Relaxed surfaces of La2Au5Sn3 (P-4m2)

Miller indices refer to the conventional cell with roughly a = 4.7 Å, c = 11.1 Å. A slab's termination, or an adsorbate's site, needn't be the most stable one. Unless it was free, the lattice is the bulk crystal's, which may come from another functional.

A (001) slab (10 Au, 4 La and 6 Sn atoms), relaxed in r2SCAN with the first 8 atoms held:
20
Lattice="6.5222 0 0 0 6.5222 0 0 0 26.8308" pbc="T T F"
Au 1.631 1.631 11.907
Au 4.892 4.892 11.907
Sn 0 0 13.415
Au 3.261 0 13.415
Au 0 3.261 13.415
Sn 3.261 3.261 13.415
Au 4.892 1.631 14.924
Au 1.631 4.892 14.924
Au 0 0 8.663
Au 3.261 0 8.676
Sn 1.628 2.1 9.196
Sn 4.894 4.422 9.196
La 4.877 1.563 10.845
La 1.646 4.959 10.845
La 1.616 1.698 15.986
La 4.907 4.824 15.986
Sn 4.889 1.161 17.635
Sn 1.633 5.361 17.635
Au 0 3.261 18.155
Au 3.261 3.261 18.168

A (001) slab (10 Au, 4 La and 6 Sn atoms), relaxed in r2SCAN with the first 12 atoms held:
20
Lattice="6.5222 0 0 0 6.5222 0 0 0 26.8308" pbc="T T F"
Au 0 0 7.413
Au 3.261 0 7.426
Sn 1.628 2.1 7.946
Sn 4.894 4.422 7.946
La 4.877 1.563 9.595
La 1.646 4.959 9.595
Au 1.631 1.631 10.657
Au 4.892 4.892 10.657
Sn 0 0 12.165
Au 3.261 0 12.165
Au 0 3.261 12.165
Sn 3.261 3.261 12.165
Au 4.873 1.613 13.788
Au 1.649 4.909 13.788
La 1.611 1.707 14.762
La 4.911 4.815 14.762
Sn 4.885 1.144 16.481
Sn 1.637 5.378 16.481
Au 0 3.261 16.945
Au 3.261 3.261 16.968

A (001) slab with O added as an adsorbate (10 Au, 4 La, 1 O and 6 Sn atoms), relaxed in r2SCAN with the first 12 atoms held:
21
Lattice="6.5222 0 0 0 6.5222 0 0 0 26.8308" pbc="T T F"
Au 0 0 7.413
Au 3.261 0 7.426
Sn 1.628 2.1 7.946
Sn 4.894 4.422 7.946
La 4.877 1.563 9.595
La 1.646 4.959 9.595
Au 1.631 1.631 10.657
Au 4.892 4.892 10.657
Sn 0 0 12.165
Au 3.261 0 12.165
Au 0 3.261 12.165
Sn 3.261 3.261 12.165
Au 5.024 1.733 13.826
Au 1.505 4.776 13.894
La 4.711 4.929 14.836
La 1.877 1.427 14.87
O 3.46 0.033 15.753
Sn 5.089 1.361 16.523
Sn 1.361 5.133 16.631
Au 3.154 3.232 17.118
Au 5.817 3.818 17.586

A (001) slab with O added as an adsorbate (10 Au, 4 La, 1 O and 6 Sn atoms), relaxed in r2SCAN with the first 12 atoms held:
21
Lattice="6.5222 0 0 0 6.5222 0 0 0 26.8308" pbc="T T F"
Au 0 0 7.413
Au 3.261 0 7.426
Sn 1.628 2.1 7.946
Sn 4.894 4.422 7.946
La 4.877 1.563 9.595
La 1.646 4.959 9.595
Au 1.631 1.631 10.657
Au 4.892 4.892 10.657
Sn 0 0 12.165
Au 3.261 0 12.165
Au 0 3.261 12.165
Sn 3.261 3.261 12.165
Au 5.001 1.723 13.835
Au 1.522 4.8 13.835
La 1.801 1.568 14.865
La 4.722 4.954 14.865
O 3.261 0 15.706
Sn 5.023 1.309 16.531
Sn 1.5 5.213 16.531
Au 3.261 3.261 17.112
Au 0 3.261 17.516
